Relaxed surfaces of Cs2STe2 (Pnma)

Miller indices refer to the conventional cell with roughly a = 16.3 Å, b = 10.7 Å, c = 4.5 Å. A slab's termination, or an adsorbate's site, needn't be the most stable one. Unless it was free, the lattice is the bulk crystal's, which may come from another functional.

A (201) slab (24 Cs, 12 S and 24 Te atoms), relaxed in r2SCAN+rVV10:
60
Lattice="10.7525 0 0 0 18.559 0 0 0 27.65" pbc="T T F"
Te 2.688 17.872 8.137
Te 8.064 13.967 8.595
Te 8.064 1.746 8.847
S 2.688 15.595 8.847
Te 8.064 11.234 8.996
S 2.688 6.45 9.114
Cs 5.708 8.188 9.48
Cs 10.421 8.188 9.48
Cs 0.447 3.835 9.616
Cs 4.929 3.835 9.616
Cs 5.835 17.269 9.84
Cs 10.294 17.269 9.84
Cs 0.521 13.011 10.07
Cs 4.855 13.011 10.07
Te 2.688 0.799 10.494
S 8.064 5.296 10.78
S 8.064 14.801 10.852
Te 2.688 9.956 11.064
Te 8.064 2.906 11.357
Te 2.688 7.168 11.431
Te 2.688 15.922 12.176
Te 8.064 8.905 12.502
Te 8.064 11.708 12.466
S 2.688 13.535 12.678
S 2.688 4.11 12.783
Te 8.064 17.935 12.912
Cs 5.874 5.8 13.511
Cs 10.255 5.8 13.511
Cs 0.459 1.5 13.679
Cs 4.917 1.5 13.679
Cs 5.835 14.914 13.971
Cs 10.294 14.914 13.971
Cs 0.497 10.614 14.139
Cs 4.879 10.614 14.139
Te 2.688 17.039 14.738
S 8.064 12.305 14.867
S 8.064 2.879 14.972
Te 2.688 7.51 15.148
Te 2.688 4.707 15.184
Te 8.064 0.493 15.474
Te 8.064 9.247 16.219
Te 2.688 13.509 16.293
Te 8.064 6.458 16.586
S 2.688 1.614 16.798
S 2.688 11.119 16.87
Te 8.064 15.616 17.156
Cs 5.897 3.404 17.58
Cs 10.232 3.404 17.58
Cs 0.459 17.705 17.81
Cs 4.918 17.705 17.81
Cs 5.823 12.58 18.034
Cs 10.305 12.58 18.034
Cs 0.331 8.227 18.17
Cs 5.045 8.227 18.17
S 8.064 9.965 18.536
Te 2.688 5.181 18.654
S 8.064 0.819 18.803
Te 2.688 14.669 18.802
Te 2.688 2.447 19.055
Te 8.064 17.102 19.513

A (011) slab (24 Cs, 12 S and 24 Te atoms), relaxed in r2SCAN+rVV10:
60
Lattice="11.641 0 0 0 16.2741 0 0 0 28.0017" pbc="T T F"
Te 9.383 10.567 8.151
Te 3.562 13.844 8.151
Cs 6.003 2.375 8.447
Cs 0.182 5.762 8.447
Cs 5.764 10.376 8.749
Cs 11.584 14.035 8.749
Te 8.919 8.144 9.404
Te 3.098 16.267 9.404
S 2.927 12.126 9.7
S 8.748 12.286 9.7
Te 8.731 0.06 9.888
S 3.05 4.072 9.927
S 8.87 4.066 9.927
Te 2.91 8.077 9.888
Cs 0.232 2.196 10.88
Cs 6.052 5.941 10.88
Cs 0.047 10.315 11.075
Cs 5.867 14.096 11.075
Te 8.179 2.284 11.451
Te 2.359 5.853 11.451
Te 7.729 10.367 12.284
Te 1.908 14.045 12.284
Cs 4.182 2.24 12.658
Cs 10.003 5.897 12.658
Cs 4.036 10.329 12.885
Cs 9.856 14.082 12.885
S 1.251 12.211 13.743
S 7.072 12.2 13.743
Te 7.092 8.149 13.87
Te 1.271 16.262 13.87
Te 6.952 0.012 14.132
Te 1.131 8.125 14.132
S 1.151 4.074 14.258
S 6.971 4.063 14.258
Cs 10.008 2.192 15.117
Cs 4.187 5.945 15.117
Cs 9.861 10.377 15.343
Cs 4.04 14.034 15.343
Te 6.314 2.229 15.718
Te 0.494 5.908 15.718
Te 5.864 10.421 16.55
Te 0.043 13.99 16.55
Cs 2.355 2.178 16.927
Cs 8.176 5.959 16.927
Cs 2.17 10.333 17.121
Cs 7.991 14.078 17.121
Te 5.312 8.197 18.114
S 5.173 12.203 18.075
S 10.993 12.209 18.075
Te 11.133 16.214 18.114
S 11.116 3.989 18.302
S 5.295 4.148 18.302
Te 5.124 0.007 18.598
Te 10.945 8.13 18.598
Cs 8.279 2.239 19.253
Cs 2.459 5.898 19.253
Cs 8.04 10.512 19.555
Cs 2.22 13.899 19.555
Te 4.66 2.43 19.851
Te 10.481 5.707 19.851

A (101) slab (24 Cs, 12 S and 24 Te atoms), relaxed in r2SCAN+rVV10:
60
Lattice="10.7525 0 0 0 16.8744 0 0 0 29.0343" pbc="T T F"
Cs 5.65 7.287 8.128
Cs 10.478 7.287 8.128
S 2.688 5.469 8.164
Te 2.688 15.428 8.994
Te 2.688 9.343 9.125
Te 8.064 1.008 9.153
Cs 0.478 3.131 9.446
Cs 4.899 3.131 9.446
S 8.064 4.929 10.107
Te 8.064 11.582 10.14
S 2.688 13.299 10.061
Te 2.688 6.788 10.228
Te 8.064 8.873 10.751
Cs 5.848 15.072 10.753
Cs 10.281 15.072 10.753
Te 2.688 0.403 11.088
Te 8.064 2.753 11.305
Cs 0.523 10.896 11.832
Cs 4.853 10.896 11.832
S 8.064 12.777 12.227
S 2.688 4.183 12.482
Cs 5.881 6.056 12.643
Cs 10.247 6.056 12.643
Te 2.688 14.305 13.221
Te 8.064 16.64 13.511
Te 2.688 8.13 13.594
Cs 0.474 1.905 13.926
Cs 4.902 1.905 13.926
S 2.688 12.094 14.266
Te 2.688 5.499 14.531
Te 8.064 10.197 14.503
S 8.064 3.601 14.769
Cs 5.85 13.79 15.108
Cs 10.279 13.79 15.108
Te 8.064 7.565 15.44
Te 2.688 15.93 15.524
Te 8.064 1.39 15.813
Cs 0.505 9.639 16.391
Cs 4.871 9.639 16.391
S 8.064 11.512 16.552
S 2.688 2.919 16.807
Cs 5.899 4.799 17.203
Cs 10.229 4.799 17.203
Te 2.688 12.943 17.73
Te 8.064 15.292 17.946
Cs 0.472 0.623 18.281
Cs 4.905 0.623 18.281
Te 2.688 6.823 18.283
Te 8.064 8.907 18.806
Te 2.688 4.113 18.895
S 2.688 10.766 18.927
S 8.064 2.396 18.973
Cs 5.854 12.564 19.588
Cs 10.275 12.564 19.588
Te 8.064 6.352 19.91
Te 2.688 14.687 19.881
Te 8.064 0.267 20.04
Cs 0.274 8.409 20.906
Cs 5.102 8.409 20.906
S 8.064 10.226 20.87

A (001) slab (24 Cs, 12 S and 24 Te atoms), relaxed in r2SCAN+rVV10:
60
Lattice="10.7525 0 0 0 16.2741 0 0 0 29.9344" pbc="T T F"
Cs 0.262 2.218 7.833
Cs 5.114 2.218 7.833
Te 8.064 16.207 8.277
S 8.064 3.906 8.399
Te 2.688 13.941 8.668
Te 2.688 0.141 9.953
Te 8.064 2.093 10.047
Cs 5.876 5.855 10.222
Cs 10.253 5.855 10.222
S 2.688 3.897 10.364
Te 2.688 7.923 10.42
S 2.688 12.32 10.421
Cs 5.794 14.146 10.587
Cs 10.335 14.146 10.587
Te 8.064 10.64 10.945
Te 2.688 5.7 12.047
Te 8.064 8.283 12.399
Cs 0.531 2.2 12.595
Cs 4.845 2.2 12.595
Cs 0.597 10.345 12.596
Cs 4.779 10.345 12.596
S 8.064 12.386 12.592
S 8.064 4.081 12.818
Te 8.064 0 12.983
Te 2.688 14.165 13.109
Te 8.064 2.329 14.525
S 2.688 12.251 14.601
Cs 5.801 5.897 14.758
Cs 10.328 5.897 14.758
Te 2.688 8.133 14.962
Te 2.688 16.27 14.972
Cs 5.801 14.034 15.176
Cs 10.328 14.034 15.176
S 2.688 4.114 15.333
Te 8.064 10.466 15.409
Te 2.688 6.028 16.825
Te 8.064 8.137 16.952
S 8.064 12.218 17.117
Cs 0.597 2.208 17.338
Cs 4.779 2.208 17.338
S 8.064 4.249 17.343
Cs 0.531 10.337 17.339
Cs 4.845 10.337 17.339
Te 8.064 0.146 17.535
Te 2.688 13.837 17.887
Te 8.064 2.503 18.989
Cs 5.794 6.009 19.348
Cs 10.335 6.009 19.348
S 2.688 4.183 19.514
Te 2.688 16.06 19.514
S 2.688 12.034 19.57
Cs 5.876 13.992 19.712
Cs 10.253 13.992 19.712
Te 8.064 10.23 19.887
Te 2.688 8.278 19.981
Te 2.688 5.804 21.266
S 8.064 12.043 21.535
Te 8.064 8.07 21.657
Cs 0.262 10.355 22.101
Cs 5.114 10.355 22.101

A (210) slab (16 Cs, 8 S and 16 Te atoms), relaxed in r2SCAN+rVV10:
40
Lattice="4.4607 0 0 0 26.9687 0 0 0 27.0606" pbc="T T F"
Cs 3.62 1.048 8.291
Cs 3.071 14.532 8.291
Cs 1.106 7.419 8.554
Te 0.979 11.323 8.615
Cs 1.124 20.904 8.554
Te 1.252 24.808 8.615
S 3.182 4.668 8.652
S 3.509 18.153 8.652
Te 1.529 3.574 10.094
Te 0.701 17.059 10.094
Te 3.665 10.043 10.395
Te 3.026 23.527 10.395
Te 3.259 2.192 11.855
S 0.892 8.913 11.854
Te 3.432 15.676 11.855
S 1.339 22.398 11.854
Cs 3.419 6.062 12.092
Cs 3.272 19.547 12.092
Cs 1.17 12.529 12.384
Cs 1.06 26.013 12.384
Cs 3.401 9.53 14.677
Cs 3.29 23.014 14.677
Cs 1.042 2.512 14.968
Cs 1.188 15.996 14.968
Te 1.201 6.382 15.205
S 3.122 13.145 15.207
Te 1.029 19.867 15.205
S 3.569 26.63 15.207
Te 1.435 12.016 16.666
Te 0.796 25.5 16.666
Te 2.931 5 16.967
Te 3.76 18.484 16.967
S 1.279 3.906 18.408
Te 3.209 10.735 18.446
S 0.951 17.39 18.408
Te 3.482 24.22 18.446
Cs 3.354 1.155 18.507
Cs 3.337 14.639 18.507
Cs 0.841 7.527 18.77
Cs 1.39 21.011 18.77

A (111) slab (24 Cs, 12 S and 24 Te atoms), relaxed in r2SCAN+rVV10 with the first 24 atoms held:
60
Lattice="11.641 0 0 1.7092 16.7876 0 0 0 28.1879" pbc="T T F"
Cs 1.721 10.753 11.916
Te 4.649 16.737 12.01
Te 8.701 0.051 12.184
Cs 11.63 6.035 12.278
Cs 7.541 14.294 12.812
Te 9.432 10.514 13.015
S 2.858 3.893 13.212
S 8.679 3.933 13.222
Cs 5.743 10.343 13.533
Cs 11.718 1.892 13.758
Te 3.612 13.98 13.892
Te 8.761 7.974 14.041
Te 2.88 7.802 14.147
Te 8.029 1.796 14.296
Cs 11.564 13.884 14.43
Cs 5.898 5.433 14.655
S 2.962 11.843 14.965
S 8.783 11.883 14.976
Te 2.209 5.262 15.173
Cs 4.1 1.483 15.376
Cs 11.652 9.741 15.91
Te 2.94 15.726 16.004
Te 8.701 15.827 16.178
Cs 9.92 5.024 16.272
Te 10.561 0.99 8.115
Cs 1.816 6.988 8.135
Cs 9.176 15.84 8.755
Te 11.07 11.731 9.046
S 4.563 4.994 9.149
S 10.76 4.94 9.169
Cs 7.416 11.175 9.465
Cs 1.891 2.848 9.596
Te 10.584 9.112 9.799
Te 5.261 14.965 9.955
Te 9.901 2.85 10.078
Cs 7.698 6.363 10.146
Te 4.544 8.889 10.155
Cs 1.644 14.884 10.438
S 4.732 12.807 10.843
S 10.257 13.159 10.815
Te 3.976 6.321 11.103
Cs 5.917 2.718 11.351
Cs 5.724 13.059 16.837
Te 7.665 9.455 17.085
S 6.909 2.969 17.345
S 1.384 2.617 17.373
Cs 9.997 0.892 17.75
Te 7.097 6.888 18.033
Cs 3.943 9.414 18.042
Te 1.74 12.926 18.11
Te 6.38 0.811 18.233
Te 1.057 6.665 18.389
Cs 9.751 12.929 18.592
Cs 4.225 4.601 18.723
S 7.078 10.782 19.039
S 12.522 10.837 19.018
Te 0.571 4.046 19.142
Cs 4.174 16.724 19.433
Cs 9.825 8.788 20.053
Te 12.721 14.786 20.073

A (221) slab (32 Cs, 16 S and 32 Te atoms), relaxed in r2SCAN+rVV10 with the first 24 atoms held:
80
Lattice="13.9716 0 0 5.6965 17.6632 0 0 0 29.9165" pbc="T T F"
Te 11.141 0.375 12.669
S 5.542 4.689 12.674
S 14.126 12.974 14.079
Te 8.527 17.288 14.085
Te 5.579 8.41 14.196
S 11.104 4.061 14.272
Cs 14.346 5.918 14.516
Te 4.46 5.849 14.579
Cs 17.084 14.698 14.638
Cs 5.936 1.885 14.677
Te 10.022 1.887 14.77
Cs 8.674 10.665 14.8
Cs 8.146 5.664 15.117
Te 6.798 14.441 15.146
Cs 10.884 14.444 15.239
Cs 13.708 1.631 15.278
Te 12.36 10.48 15.338
Cs 16.446 10.411 15.401
S 5.716 12.268 15.644
Te 11.241 7.919 15.721
S 2.694 3.355 15.837
Te 13.989 16.704 15.832
S 11.278 11.639 17.242
Te 5.679 15.954 17.248
Cs 6.824 8.841 8.063
Cs 14.501 13.111 8.502
Te 12.518 16.726 8.515
Cs 8.863 16.974 8.489
Te 18.176 13.521 8.917
Cs 10.616 0.334 9.007
Te 17.408 10.869 9.122
S 11.507 14.691 9.269
Te 14.144 1.478 9.381
S 8.458 6.208 9.412
Te 6.149 1.009 10.359
S 16.87 14.759 10.525
S 14.349 5.228 11.118
Te 8.584 9.84 11.113
Cs 3.391 7.223 11.197
Te 7.453 7.286 11.328
Te 13.135 3.159 11.405
Cs 8.846 3.561 11.529
Cs 11.27 6.95 11.536
Cs 11.546 11.956 11.648
Cs 5.931 16.004 11.64
Cs 2.809 2.812 11.827
Te 9.662 15.779 12.028
Cs 13.74 15.782 12.028
Cs 5.498 11.791 12.159
Te 15.247 11.893 12.206
Te 14.278 9.301 12.333
S 8.633 13.629 12.373
S 8.187 2.699 17.543
Te 2.542 7.028 17.584
Te 1.573 4.436 17.711
Cs 11.321 4.538 17.757
Cs 3.08 0.546 17.889
Te 7.157 0.55 17.889
Cs 14.011 13.516 18.089
Cs 10.889 0.325 18.277
Cs 5.274 4.372 18.269
Cs 5.55 9.379 18.381
Cs 7.974 12.767 18.388
Te 17.656 13.17 18.511
Te 9.366 9.043 18.588
Cs 13.429 9.106 18.72
Te 8.236 6.489 18.804
S 16.443 11.1 18.798
S 13.921 1.57 19.392
Te 10.671 15.319 19.558
S 8.362 10.121 20.505
Te 16.648 14.851 20.535
S 5.313 1.638 20.647
Te 13.383 5.46 20.794
Cs 6.204 15.995 20.909
Te 12.616 2.808 20.999
Cs 2.319 3.217 21.415
Cs 13.653 17.018 21.427
Te 9.999 17.266 21.401
Cs 9.996 7.488 21.853
